Relaxed structures: amorphous Ga0.6Zr0.4O1.03N0.44 on GaN

The learned potential PET-MAD made the insulator by melting and quenching. DFT then relaxed each cell, the stacks only partly.

A periodic stack with two interfaces, and hydrogen caps where the channel is cut (Ga150H18N144O58Zr20), relaxed in r2SCAN:
390
Lattice="9.5674 5.5237 0 -9.5674 5.5237 0 0 0 46.7498" pbc="T T T"
Ga 1.626 2.71 0.007
Ga -3.086 5.462 0.035
Ga -4.759 8.258 0.001
Ga -1.547 2.718 0.067
Ga 0.067 5.497 0.149
Ga -1.581 8.26 0.34
N -3.158 1.839 0.637
N -7.917 4.571 0.559
N 1.688 4.567 0.635
N 3.219 7.372 0.607
N -1.579 10.134 0.557
N 0.041 1.768 0.65
N -4.725 4.617 0.664
N -1.51 4.551 0.712
N 4.849 4.596 0.654
N -6.355 7.331 0.658
N -3.154 7.315 0.668
N 0.041 7.369 0.679
Ga -7.956 4.601 2.545
Ga -3.193 1.843 2.582
Ga 0.01 1.834 2.595
Ga -4.786 4.604 2.583
Ga -1.591 4.593 2.632
Ga 1.624 4.59 2.587
Ga 4.788 4.606 2.578
Ga 7.97 4.634 2.596
Ga -3.208 7.349 2.634
Ga -6.378 7.354 2.581
Ga 0.025 7.363 2.647
Ga 3.196 7.366 2.561
N 0 0 3.237
N -4.784 2.762 3.237
N -1.595 2.762 3.237
N 1.595 2.762 3.237
N 4.784 2.762 3.237
N -6.378 5.524 3.237
N -3.189 5.524 3.237
N 0 5.524 3.237
N 3.189 5.524 3.237
N 6.378 5.524 3.237
N -1.595 8.286 3.237
N 1.595 8.286 3.237
Ga 0 0 5.194
Ga -4.784 2.762 5.194
Ga -1.595 2.762 5.194
Ga 1.595 2.762 5.194
Ga 4.784 2.762 5.194
Ga -6.378 5.524 5.194
Ga -3.189 5.524 5.194
Ga 0 5.524 5.194
Ga 3.189 5.524 5.194
Ga 6.378 5.524 5.194
Ga -1.595 8.286 5.194
Ga 1.595 8.286 5.194
N -3.189 1.841 5.835
N 0 1.841 5.835
N 3.189 1.841 5.835
N -7.973 4.603 5.835
N -4.784 4.603 5.835
N -1.595 4.603 5.835
N 1.595 4.603 5.835
N 4.784 4.603 5.835
N 7.973 4.603 5.835
N -3.189 7.365 5.835
N 0 7.365 5.835
N 3.189 7.365 5.835
Ga -3.189 1.841 7.792
Ga 0 1.841 7.792
Ga 3.189 1.841 7.792
Ga -7.973 4.603 7.792
Ga -4.784 4.603 7.792
Ga -1.595 4.603 7.792
Ga 1.595 4.603 7.792
Ga 4.784 4.603 7.792
Ga 7.973 4.603 7.792
Ga -3.189 7.365 7.792
Ga 0 7.365 7.792
Ga 3.189 7.365 7.792
N 0 0 8.432
N -4.784 2.762 8.432
N -1.595 2.762 8.432
N 1.595 2.762 8.432
N 4.784 2.762 8.432
N -6.378 5.524 8.432
N -3.189 5.524 8.432
N 0 5.524 8.432
N 3.189 5.524 8.432
N 6.378 5.524 8.432
N -1.595 8.286 8.432
N 1.595 8.286 8.432
Ga 0 0 10.389
Ga -4.784 2.762 10.389
Ga -1.595 2.762 10.389
Ga 1.595 2.762 10.389
Ga 4.784 2.762 10.389
Ga -6.378 5.524 10.389
Ga -3.189 5.524 10.389
Ga 0 5.524 10.389
Ga 3.189 5.524 10.389
Ga 6.378 5.524 10.389
Ga -1.595 8.286 10.389
Ga 1.595 8.286 10.389
N -3.189 1.841 11.029
N 0 1.841 11.029
N 3.189 1.841 11.029
N -7.973 4.603 11.029
N -4.784 4.603 11.029
N -1.595 4.603 11.029
N 1.595 4.603 11.029
N 4.784 4.603 11.029
N 7.973 4.603 11.029
N -3.189 7.365 11.029
N 0 7.365 11.029
N 3.189 7.365 11.029
H -3.189 1.841 12.049
H 0 1.841 12.049
H 3.189 1.841 12.049
H -7.973 4.603 12.049
H -1.595 4.603 12.049
H 4.784 4.603 12.049
H -3.189 7.365 12.049
H 0 7.365 12.049
H 3.189 7.365 12.049
H -3.189 1.841 16.009
H 0 1.841 16.009
H 3.189 1.841 16.009
H -7.973 4.603 16.009
H -1.595 4.603 16.009
H 4.784 4.603 16.009
H -3.189 7.365 16.009
H 0 7.365 16.009
H 3.189 7.365 16.009
N -3.189 1.841 17.029
N 0 1.841 17.029
N 3.189 1.841 17.029
N -7.973 4.603 17.029
N -4.784 4.603 17.029
N -1.595 4.603 17.029
N 1.595 4.603 17.029
N 4.784 4.603 17.029
N 7.973 4.603 17.029
N -3.189 7.365 17.029
N 0 7.365 17.029
N 3.189 7.365 17.029
Ga 0 0 17.669
Ga -4.784 2.762 17.669
Ga -1.595 2.762 17.669
Ga 1.595 2.762 17.669
Ga 4.784 2.762 17.669
Ga -6.378 5.524 17.669
Ga -3.189 5.524 17.669
Ga 0 5.524 17.669
Ga 3.189 5.524 17.669
Ga 6.378 5.524 17.669
Ga -1.595 8.286 17.669
Ga 1.595 8.286 17.669
N 0 0 19.626
N -4.784 2.762 19.626
N -1.595 2.762 19.626
N 1.595 2.762 19.626
N 4.784 2.762 19.626
N -6.378 5.524 19.626
N -3.189 5.524 19.626
N 0 5.524 19.626
N 3.189 5.524 19.626
N 6.378 5.524 19.626
N -1.595 8.286 19.626
N 1.595 8.286 19.626
Ga -3.189 1.841 20.266
Ga 0 1.841 20.266
Ga 3.189 1.841 20.266
Ga -7.973 4.603 20.266
Ga -4.784 4.603 20.266
Ga -1.595 4.603 20.266
Ga 1.595 4.603 20.266
Ga 4.784 4.603 20.266
Ga 7.973 4.603 20.266
Ga -3.189 7.365 20.266
Ga 0 7.365 20.266
Ga 3.189 7.365 20.266
N -3.189 1.841 22.223
N 0 1.841 22.223
N 3.189 1.841 22.223
N -7.973 4.603 22.223
N -4.784 4.603 22.223
N -1.595 4.603 22.223
N 1.595 4.603 22.223
N 4.784 4.603 22.223
N 7.973 4.603 22.223
N -3.189 7.365 22.223
N 0 7.365 22.223
N 3.189 7.365 22.223
Ga 0 0 22.863
Ga -4.784 2.762 22.863
Ga -1.595 2.762 22.863
Ga 1.595 2.762 22.863
Ga 4.784 2.762 22.863
Ga -6.378 5.524 22.863
Ga -3.189 5.524 22.863
Ga 0 5.524 22.863
Ga 3.189 5.524 22.863
Ga 6.378 5.524 22.863
Ga -1.595 8.286 22.863
Ga 1.595 8.286 22.863
N 0 0 24.82
N -4.784 2.762 24.82
N -1.595 2.762 24.82
N 1.595 2.762 24.82
N 4.784 2.762 24.82
N -6.378 5.524 24.82
N -3.189 5.524 24.82
N 0 5.524 24.82
N 3.189 5.524 24.82
N 6.378 5.524 24.82
N -1.595 8.286 24.82
N 1.595 8.286 24.82
Ga 4.769 4.594 25.444
Ga 3.179 7.37 25.448
Ga -3.188 1.853 25.456
Ga -0.006 1.85 25.488
Ga -7.967 4.618 25.483
Ga -4.796 4.613 25.464
Ga -1.593 4.609 25.485
Ga 1.587 4.605 25.467
Ga -6.384 7.356 25.502
Ga -3.193 7.371 25.472
Ga -0.013 7.366 25.459
Ga -1.591 10.117 25.454
N -3.223 1.88 27.423
N -4.851 4.619 27.391
N -1.606 4.632 27.436
N 1.565 4.629 27.414
N 4.712 4.611 27.377
N 7.939 4.605 27.385
N -8.003 4.656 27.431
N -3.238 7.386 27.4
N -0.06 7.391 27.387
N 3.126 7.402 27.402
N 3.135 1.832 27.466
N -0.045 1.89 27.462
Ga 6.342 5.529 27.917
Ga -0.052 0.031 28.049
Ga -4.842 2.801 27.984
Ga -3.257 5.528 28.027
Ga 3.142 5.563 27.994
Ga 1.498 8.335 27.988
Ga -1.644 2.804 28.097
Ga 1.567 2.792 28.083
Ga 4.732 2.767 28.073
Ga -0.004 5.576 28.103
Ga -1.645 8.297 28.102
Ga -6.421 5.529 28.233
O 6.107 5.428 29.727
O 1.553 3.078 29.942
N -3.292 5.476 29.906
O 9.342 5.529 29.852
O 3.116 5.751 29.923
O 4.615 8.22 29.893
O 1.394 8.405 29.86
N 4.672 2.768 29.998
O -1.741 2.961 30.011
N 0.045 5.714 30.022
N -1.742 8.266 30.033
N -6.276 5.404 30.154
Ga -1.691 6.375 30.523
Ga 6.235 3.712 30.637
Ga 4.856 6.429 30.66
Ga -4.765 6.462 30.72
Ga 2.945 9.187 30.676
Ga 1.554 6.579 30.895
Zr -0.098 3.701 31.126
Zr 3.165 3.786 31.149
Zr -3.277 3.717 31.236
Zr -0.541 9.746 31.204
O 4.653 4.977 31.907
O 7.237 4.578 32.028
O 5.781 7.346 32.049
N -1.726 4.8 32.069
O 1.537 4.856 32.106
N 2.515 7.89 32.083
N -3.872 6.918 32.407
O 0.102 2.729 32.796
O 0.573 10.469 32.795
O 3.229 2.872 32.879
O -0.465 7.992 32.86
O -4.73 4.09 32.999
Ga -2.531 5.929 33.244
Ga 1.225 8.773 33.301
Zr 6.03 5.719 33.483
Ga 3.883 7.928 33.492
Ga -4.685 7.99 33.712
Zr 1.368 3.784 33.993
Ga -5.732 5.127 34.194
O 7.65 6.438 34.305
Ga -1.559 8.328 34.383
N 6.216 3.679 34.519
N 4.352 6.47 34.537
O 1.589 1.731 34.631
N 2.635 9.272 34.557
Zr -0.055 0.482 34.663
O 1.166 5.739 34.92
N -1.982 6.447 34.976
N -5.17 6.653 35.155
O -0.113 9.313 35.197
O 3.002 3.887 35.275
O -0.202 3.713 35.746
Ga 2.892 2.1 35.894
Ga -0.463 5.586 35.87
Zr 3.052 5.874 36.06
Ga 1.554 9.162 36.119
Ga -3.547 6.251 36.21
Ga 5.955 3.961 36.368
N 0.103 0.612 36.702
O 1.718 7.494 36.802
Ga 0.082 2.488 37.119
O 4.374 4.546 37.245
N -3.694 4.659 37.24
O 6.915 5.155 37.341
O -3.316 7.841 37.257
O -6.942 4.522 37.401
O 4.356 7.124 37.432
N 2.087 2.275 37.578
N -0.985 6.075 37.735
O 1.901 5.209 37.922
Zr -5.175 3.501 38.034
Ga -8.01 5.983 37.957
Ga -2.076 4.599 38.241
Ga -1.879 7.793 38.414
Zr 0.855 6.897 38.544
O -1.034 3.041 38.635
Zr 5.688 5.911 38.611
Zr 3.078 3.746 38.721
N -0.299 8.7 38.845
O -3.733 2.418 39.4
O -8.523 5.915 39.707
O -5.784 7.591 39.741
O 4.838 4.494 39.818
O -5.798 4.242 39.886
O 2.398 7.262 39.978
O -2.649 4.773 40.083
N 7.498 5.908 40.089
O -2.723 7.768 40.226
Zr -0.272 10.185 40.226
Zr -1.997 2.379 40.459
O 0.004 6.148 40.494
O 2.116 4.223 40.55
Ga -4.353 4.802 40.85
Zr -4.683 8.243 41.101
Ga 1.761 5.935 41.225
Ga 2.908 8.611 41.203
Zr -1.73 6.427 41.407
O 1.27 9.357 41.74
Ga 6.808 5.429 41.836
Ga 1.508 3.19 41.968
O -4.174 6.29 41.973
O -5.055 3.613 42.235
O 6.435 7.2 42.278
O -1.146 10.201 42.309
N -0.181 2.512 42.406
O 5.367 4.442 42.428
O 3.151 2.524 42.485
O -2.154 4.745 42.52
O 2.787 7.038 42.502
O 1.045 5.002 42.809
O -0.882 7.482 42.92
Zr 0.169 9.104 43.374
Zr 4.794 7.167 43.557
Zr -0.837 4.301 43.848
Zr -4.391 4.893 43.873
Ga 0.003 1.523 44.017
Ga 1.776 6.222 44.128
Ga 4.856 4.406 44.249
Ga -6.276 7.397 44.228
N -6.043 5.609 44.751
N 3.459 5.7 44.773
O 6.127 5.711 44.804
O 1.33 8.05 44.811
O 0.021 10.863 44.767
O 1.546 2.377 44.891
N -4.611 3.058 44.855
N -4.749 8.244 44.901
O -1.237 2.645 44.977
O -2.71 5.255 44.989
O 0.226 5.534 45.084
Ga -6.294 5.512 46.625
Ga 6.368 5.568 46.649
Ga -4.739 2.796 46.701
Ga 3.289 5.521 46.677
Ga 1.636 8.259 46.67
Ga 0.067 11.001 46.68

A periodic stack with two interfaces, and hydrogen caps where the channel is cut (Ga150H18N144O58Zr20), relaxed in r2SCAN:
390
Lattice="9.5674 5.5237 0 -9.5674 5.5237 0 0 0 46.8927" pbc="T T T"
Ga -1.641 2.867 0.002
Ga 4.81 2.855 0.039
Ga 6.357 5.569 0.014
Ga 3.184 5.574 0.152
Ga 1.586 2.801 0.287
Ga -1.609 8.296 0.31
N -3.196 1.882 0.63
N -0.028 1.851 0.562
N 3.2 1.87 0.608
N -7.967 4.62 0.611
N -4.783 4.609 0.596
N 7.964 4.634 0.642
N 0.007 7.394 0.647
N 3.189 7.432 0.648
N 1.558 4.635 0.694
N -1.604 4.689 0.665
N 4.787 4.662 0.714
N -3.213 7.4 0.699
Ga -4.78 4.591 2.546
Ga -0.024 1.834 2.593
Ga -3.203 1.855 2.567
Ga -7.968 4.6 2.565
Ga -1.596 4.62 2.585
Ga 1.585 4.622 2.641
Ga 4.789 4.613 2.628
Ga 7.968 4.623 2.618
Ga -6.364 7.355 2.608
Ga -3.201 7.354 2.641
Ga 0.019 7.359 2.612
Ga 3.199 7.392 2.581
N 0 0 3.237
N -4.784 2.762 3.237
N -1.595 2.762 3.237
N 1.595 2.762 3.237
N 4.784 2.762 3.237
N -6.378 5.524 3.237
N -3.189 5.524 3.237
N 0 5.524 3.237
N 3.189 5.524 3.237
N 6.378 5.524 3.237
N -1.595 8.286 3.237
N 1.595 8.286 3.237
Ga 0 0 5.194
Ga -4.784 2.762 5.194
Ga -1.595 2.762 5.194
Ga 1.595 2.762 5.194
Ga 4.784 2.762 5.194
Ga -6.378 5.524 5.194
Ga -3.189 5.524 5.194
Ga 0 5.524 5.194
Ga 3.189 5.524 5.194
Ga 6.378 5.524 5.194
Ga -1.595 8.286 5.194
Ga 1.595 8.286 5.194
N -3.189 1.841 5.834
N 0 1.841 5.834
N 3.189 1.841 5.834
N -7.973 4.603 5.834
N -4.784 4.603 5.834
N -1.595 4.603 5.834
N 1.595 4.603 5.834
N 4.784 4.603 5.834
N 7.973 4.603 5.834
N -3.189 7.365 5.834
N 0 7.365 5.834
N 3.189 7.365 5.834
Ga -3.189 1.841 7.792
Ga 0 1.841 7.792
Ga 3.189 1.841 7.792
Ga -7.973 4.603 7.792
Ga -4.784 4.603 7.792
Ga -1.595 4.603 7.792
Ga 1.595 4.603 7.792
Ga 4.784 4.603 7.792
Ga 7.973 4.603 7.792
Ga -3.189 7.365 7.792
Ga 0 7.365 7.792
Ga 3.189 7.365 7.792
N 0 0 8.432
N -4.784 2.762 8.432
N -1.595 2.762 8.432
N 1.595 2.762 8.432
N 4.784 2.762 8.432
N -6.378 5.524 8.432
N -3.189 5.524 8.432
N 0 5.524 8.432
N 3.189 5.524 8.432
N 6.378 5.524 8.432
N -1.595 8.286 8.432
N 1.595 8.286 8.432
Ga 0 0 10.389
Ga -4.784 2.762 10.389
Ga -1.595 2.762 10.389
Ga 1.595 2.762 10.389
Ga 4.784 2.762 10.389
Ga -6.378 5.524 10.389
Ga -3.189 5.524 10.389
Ga 0 5.524 10.389
Ga 3.189 5.524 10.389
Ga 6.378 5.524 10.389
Ga -1.595 8.286 10.389
Ga 1.595 8.286 10.389
N -3.189 1.841 11.029
N 0 1.841 11.029
N 3.189 1.841 11.029
N -7.973 4.603 11.029
N -4.784 4.603 11.029
N -1.595 4.603 11.029
N 1.595 4.603 11.029
N 4.784 4.603 11.029
N 7.973 4.603 11.029
N -3.189 7.365 11.029
N 0 7.365 11.029
N 3.189 7.365 11.029
H -3.189 1.841 12.049
H 0 1.841 12.049
H 3.189 1.841 12.049
H -7.973 4.603 12.049
H -1.595 4.603 12.049
H 4.784 4.603 12.049
H -3.189 7.365 12.049
H 0 7.365 12.049
H 3.189 7.365 12.049
H -3.189 1.841 16.009
H 0 1.841 16.009
H 3.189 1.841 16.009
H -7.973 4.603 16.009
H -1.595 4.603 16.009
H 4.784 4.603 16.009
H -3.189 7.365 16.009
H 0 7.365 16.009
H 3.189 7.365 16.009
N -3.189 1.841 17.029
N 0 1.841 17.029
N 3.189 1.841 17.029
N -7.973 4.603 17.029
N -4.784 4.603 17.029
N -1.595 4.603 17.029
N 1.595 4.603 17.029
N 4.784 4.603 17.029
N 7.973 4.603 17.029
N -3.189 7.365 17.029
N 0 7.365 17.029
N 3.189 7.365 17.029
Ga 0 0 17.669
Ga -4.784 2.762 17.669
Ga -1.595 2.762 17.669
Ga 1.595 2.762 17.669
Ga 4.784 2.762 17.669
Ga -6.378 5.524 17.669
Ga -3.189 5.524 17.669
Ga 0 5.524 17.669
Ga 3.189 5.524 17.669
Ga 6.378 5.524 17.669
Ga -1.595 8.286 17.669
Ga 1.595 8.286 17.669
N 0 0 19.626
N -4.784 2.762 19.626
N -1.595 2.762 19.626
N 1.595 2.762 19.626
N 4.784 2.762 19.626
N -6.378 5.524 19.626
N -3.189 5.524 19.626
N 0 5.524 19.626
N 3.189 5.524 19.626
N 6.378 5.524 19.626
N -1.595 8.286 19.626
N 1.595 8.286 19.626
Ga -3.189 1.841 20.266
Ga 0 1.841 20.266
Ga 3.189 1.841 20.266
Ga -7.973 4.603 20.266
Ga -4.784 4.603 20.266
Ga -1.595 4.603 20.266
Ga 1.595 4.603 20.266
Ga 4.784 4.603 20.266
Ga 7.973 4.603 20.266
Ga -3.189 7.365 20.266
Ga 0 7.365 20.266
Ga 3.189 7.365 20.266
N -3.189 1.841 22.223
N 0 1.841 22.223
N 3.189 1.841 22.223
N -7.973 4.603 22.223
N -4.784 4.603 22.223
N -1.595 4.603 22.223
N 1.595 4.603 22.223
N 4.784 4.603 22.223
N 7.973 4.603 22.223
N -3.189 7.365 22.223
N 0 7.365 22.223
N 3.189 7.365 22.223
Ga 0 0 22.863
Ga -4.784 2.762 22.863
Ga -1.595 2.762 22.863
Ga 1.595 2.762 22.863
Ga 4.784 2.762 22.863
Ga -6.378 5.524 22.863
Ga -3.189 5.524 22.863
Ga 0 5.524 22.863
Ga 3.189 5.524 22.863
Ga 6.378 5.524 22.863
Ga -1.595 8.286 22.863
Ga 1.595 8.286 22.863
N 0 0 24.82
N -4.784 2.762 24.82
N -1.595 2.762 24.82
N 1.595 2.762 24.82
N 4.784 2.762 24.82
N -6.378 5.524 24.82
N -3.189 5.524 24.82
N 0 5.524 24.82
N 3.189 5.524 24.82
N 6.378 5.524 24.82
N -1.595 8.286 24.82
N 1.595 8.286 24.82
Ga 0 1.84 25.437
Ga -7.967 4.601 25.45
Ga -3.188 1.841 25.457
Ga -4.792 4.6 25.493
Ga -1.593 4.605 25.463
Ga 1.602 4.612 25.473
Ga 4.78 4.601 25.501
Ga -6.372 7.352 25.478
Ga -3.182 7.363 25.471
Ga -0.008 7.363 25.465
Ga 3.194 7.354 25.487
Ga -1.599 10.11 25.478
N 0.013 1.818 27.364
N -1.588 4.591 27.397
N 1.619 4.594 27.424
N -6.357 7.319 27.426
N -3.172 7.332 27.409
N -0.02 7.327 27.385
N 3.215 7.3 27.44
N 6.395 7.339 27.381
N -1.602 10.056 27.437
N 1.593 10.092 27.357
N -4.8 4.566 27.451
N 4.794 4.567 27.482
Ga -1.576 2.742 28.009
Ga 1.608 2.729 27.96
Ga -3.19 5.498 28.04
Ga 0.006 5.512 28.04
Ga 1.599 8.241 28.014
Ga 0.01 11.012 27.959
Ga 6.407 5.504 28.05
Ga -4.753 8.227 28.053
Ga -1.585 8.212 28.138
Ga 4.792 8.239 28.06
Ga -6.418 5.449 28.153
Ga 3.191 5.478 28.175
O 1.637 2.847 29.831
O 9.472 5.523 29.803
N 1.376 8.258 29.825
N -1.512 2.775 29.915
O -3.208 5.427 29.897
O 0.128 5.441 29.9
O 6.501 5.707 29.908
O -4.71 7.873 29.899
O 5.011 8.117 29.923
N -6.758 5.503 30.014
O -1.686 7.816 29.993
O 3.431 5.434 30.063
Ga -1.464 0.949 30.64
Ga -3.13 3.689 30.607
Ga 0.013 3.677 30.599
Ga 1.322 9.984 30.565
Ga 4.937 6.379 30.746
Ga -3.218 7.173 30.848
Zr -6.488 7.286 30.844
Zr 0.188 7.323 31.08
Ga 2.463 4.79 31.711
O 0.201 9.263 31.99
O 3.724 3.531 32.314
N 0.785 3.732 32.298
N -3.057 3.665 32.419
N 1.692 6.388 32.426
O -4.129 6.627 32.409
O -2.792 9.297 32.41
N -1.185 0.969 32.472
O -1.318 6.206 32.506
N 5.007 6.307 32.616
O -7.261 6.71 32.605
Ga 5.246 4.444 33.215
Ga 0.22 5.339 33.192
Ga -2.906 5.355 33.187
Zr -1.168 9.948 33.31
Zr 0.546 1.902 33.616
Zr -2.733 2.034 33.579
Zr 3.276 7.313 33.663
O 2.285 9.033 33.888
Zr -5.668 7.366 33.99
O -0.985 2.791 34.623
O -9.395 5.579 34.578
N 4.997 3.324 34.763
O 7.002 5.731 34.788
O 5.056 8.081 34.75
O -5.437 5.582 34.918
O -2.84 4.858 35.018
O 0.097 5.395 34.984
O -0.987 8.826 35.12
N 2.1 1.93 35.151
Zr -7.454 4.925 35.232
N 3.251 6.076 35.239
Ga -4.504 4.215 35.892
Ga 1.635 5.699 36.063
Zr -1.265 4.169 36.218
Zr 5.144 6.497 36.213
Zr 8.284 5.103 36.413
O -6.31 3.718 36.47
Ga -0.526 7.652 36.497
Ga 5.246 3.398 36.582
O -2.885 2.352 36.735
Ga 2.078 2.743 36.819
O 0.863 10.27 36.884
O 0.893 4.175 37.018
O 6.175 4.917 37.091
N -1.339 6.084 37.166
N 1.121 7.038 37.326
O 3.567 3.788 37.479
O -1.328 8.914 37.684
O -0.879 0.968 37.768
N -3.98 4.49 37.75
O -4.252 7.494 37.789
Ga 2.682 8.014 37.76
Ga -3.014 6.113 37.985
N 4.259 6.919 38.051
O -1.124 3.702 38.347
N 1.885 1.689 38.53
Ga -8.213 5.296 38.554
Ga -0.001 2.205 38.82
Zr -3.009 2.542 38.763
Ga 3.843 5.225 38.854
Zr 0.046 5.714 38.923
Ga -5.755 7.703 39.048
Ga -5.247 4.513 39.157
N 2.56 9.396 39.202
Ga -1.028 8.768 39.441
O 2.088 5.372 39.523
O -2.107 6.175 39.724
O 6.036 6.393 39.903
O -5.078 6.197 40.018
O 0.092 10.279 40.005
O 0.233 7.573 40.069
N 4.034 3.714 40.201
N -1.149 1.978 40.301
O -3.882 3.738 40.307
O -2.455 9.36 40.351
Ga 1.433 8.956 40.671
O 0.153 4.593 40.793
Zr 7.439 5.788 40.982
Zr -3.351 5.584 41.169
Ga 5.573 3.359 41.251
Zr 2.172 4.244 41.311
Zr -0.699 3.061 41.9
O 1.183 2.762 42.261
N -3.531 7.366 42.268
O 5.733 4.933 42.408
N 1.887 9.066 42.484
O -2.066 4.569 42.605
O -4.921 5.119 42.735
O 2.602 5.63 42.791
N -1.933 1.435 42.925
O 3.67 3.088 43.029
O -1.2 9.404 43.083
Zr -6.081 3.958 43.74
Zr -4.752 6.992 43.716
Ga 0.492 9.257 43.68
Zr 4.414 4.691 43.85
Ga 7.886 5.394 43.957
Ga -3.14 2.191 44.126
Ga 1.61 6.221 44.25
Ga -1.685 5.047 44.312
N 4.755 8.171 44.785
N -0.012 5.595 44.925
O -6.328 5.54 45.009
O 1.568 8.132 44.975
O -0.077 10.699 45.018
O -1.895 3.256 45.123
O 6.346 5.647 45.063
O -3.168 5.935 45.055
O 5.034 3.077 45.154
O 3.049 5.5 45.256
Ga -4.783 2.762 46.686
Ga -6.37 5.529 46.835
Ga -0.021 5.551 46.791
Ga 1.597 8.298 46.844
Ga 0.018 11.023 46.812
Ga -3.218 5.573 46.861
